Relaxed surfaces of GeFeCo2 (Fm-3m)

Miller indices refer to the conventional cell with roughly a = 5.7 Å. A slab's termination, or an adsorbate's site, needn't be the most stable one. Unless it was free, the lattice is the bulk crystal's, which may come from another functional.

A (110) slab (10 Co, 5 Fe and 5 Ge atoms, net moment 29.4 μB), relaxed in r2SCAN:
20
Lattice="4.0327 0 0 0 5.7032 0 0 0 22.2055" pbc="T T F"
Ge 0 0 6.957
Fe 0 2.852 7.118
Co 2.016 1.404 7.156
Co 2.016 4.299 7.156
Fe 2.016 0 9.097
Co 0 1.423 9.097
Ge 2.016 2.852 9.079
Co 0 4.28 9.097
Ge 0 0 11.103
Co 2.016 1.44 11.103
Fe 0 2.852 11.103
Co 2.016 4.264 11.103
Fe 2.016 0 13.109
Co 0 1.423 13.108
Ge 2.016 2.852 13.127
Co 0 4.28 13.108
Co 2.016 1.404 15.049
Co 2.016 4.299 15.049
Fe 0 2.852 15.087
Ge 0 0 15.248

A (110) slab with O added as an adsorbate (20 Co, 10 Fe, 10 Ge and 1 O atoms, net moment 59.1 μB), relaxed in r2SCAN with the first 24 atoms held:
41
Lattice="4.0327 5.7032 0 -4.0327 5.7032 0 0 0 22.2055" pbc="T T F"
Ge 0 0 5.707
Ge 0 5.703 5.707
Fe 0 2.852 5.868
Co -2.016 4.299 5.906
Co 2.016 4.299 5.906
Co -2.016 7.107 5.906
Co 2.016 7.107 5.906
Fe 0 8.555 5.868
Co 0 1.423 7.847
Ge -2.016 2.852 7.829
Ge 2.016 2.852 7.829
Co 0 4.28 7.847
Fe -2.016 5.703 7.847
Fe 2.016 5.703 7.847
Co 0 7.126 7.847
Co 0 9.983 7.847
Ge 0 0 9.853
Fe 0 2.852 9.853
Co -2.016 4.264 9.853
Co 2.016 4.264 9.853
Ge 0 5.703 9.853
Co -2.016 7.143 9.853
Co 2.016 7.143 9.853
Fe 0 8.555 9.853
Ge 2.015 2.852 11.824
Co 0.009 1.43 11.878
Ge -1.999 2.852 11.869
Co 0.009 4.273 11.878
Fe -2.015 5.708 11.862
Fe 2.018 5.699 11.862
Co -0.01 7.136 11.868
Co -0.01 9.974 11.868
Co -2.021 4.297 13.782
Co 2.008 4.298 13.832
Co -2.025 7.108 13.832
Co 2.011 7.11 13.782
Fe 0.04 8.555 13.88
Fe -0.062 2.852 13.969
Ge -0.022 5.742 13.966
Ge -0.022 11.367 13.966
O 1.62 2.852 14.965

A (110) slab with O added as an adsorbate (20 Co, 10 Fe, 10 Ge and 1 O atoms, net moment 58.7 μB), relaxed in r2SCAN with the first 24 atoms held:
41
Lattice="4.0327 5.7032 0 -4.0327 5.7032 0 0 0 22.2055" pbc="T T F"
Ge 0 0 5.707
Ge 0 5.703 5.707
Fe 0 2.852 5.868
Co -2.016 4.299 5.906
Co 2.016 4.299 5.906
Co -2.016 7.107 5.906
Co 2.016 7.107 5.906
Fe 0 8.555 5.868
Co 0 1.423 7.847
Ge -2.016 2.852 7.829
Ge 2.016 2.852 7.829
Co 0 4.28 7.847
Fe -2.016 5.703 7.847
Fe 2.016 5.703 7.847
Co 0 7.126 7.847
Co 0 9.983 7.847
Ge 0 0 9.853
Fe 0 2.852 9.853
Co -2.016 4.264 9.853
Co 2.016 4.264 9.853
Ge 0 5.703 9.853
Co -2.016 7.143 9.853
Co 2.016 7.143 9.853
Fe 0 8.555 9.853
Ge 2.016 2.852 11.83
Co 0.021 1.437 11.874
Ge -2.016 2.852 11.862
Co 0.021 4.267 11.874
Fe -2.016 5.676 11.854
Fe 2.016 5.73 11.854
Co -0.021 7.14 11.874
Co -0.021 9.97 11.874
Co -2.016 4.246 13.784
Co 2.016 4.424 13.816
Co -2.016 6.982 13.816
Co 2.016 7.161 13.784
Ge 0 0 13.96
Fe 0.042 2.852 13.959
Ge 0 5.703 13.96
Fe -0.042 8.555 13.959
O 2.016 2.851 14.836

A (110) slab (20 Co, 10 Fe and 10 Ge atoms, net moment 58.4 μB), relaxed in r2SCAN with the first 24 atoms held:
40
Lattice="4.0327 5.7032 0 -4.0327 5.7032 0 0 0 22.2055" pbc="T T F"
Ge 0 0 5.707
Ge 0 5.703 5.707
Fe 0 2.852 5.868
Co -2.016 4.299 5.906
Co 2.016 4.299 5.906
Co -2.016 7.107 5.906
Co 2.016 7.107 5.906
Fe 0 8.555 5.868
Co 0 1.423 7.847
Ge -2.016 2.852 7.829
Ge 2.016 2.852 7.829
Co 0 4.28 7.847
Fe -2.016 5.703 7.847
Fe 2.016 5.703 7.847
Co 0 7.126 7.847
Co 0 9.983 7.847
Ge 0 0 9.853
Fe 0 2.852 9.853
Co -2.016 4.264 9.853
Co 2.016 4.264 9.853
Ge 0 5.703 9.853
Co -2.016 7.143 9.853
Co 2.016 7.143 9.853
Fe 0 8.555 9.853
Co 0 1.423 11.857
Ge -2.016 2.852 11.876
Ge 2.016 2.852 11.881
Co 0 4.28 11.857
Fe -2.016 5.703 11.859
Fe 2.016 5.703 11.859
Co 0 7.126 11.857
Co 0 9.984 11.857
Fe -0.001 2.852 13.835
Co -2.016 4.3 13.794
Co 2.016 4.304 13.797
Co -2.016 7.103 13.797
Co 2.016 7.107 13.794
Fe 0.001 8.555 13.835
Ge 0 0 14.001
Ge 0 5.703 14.001
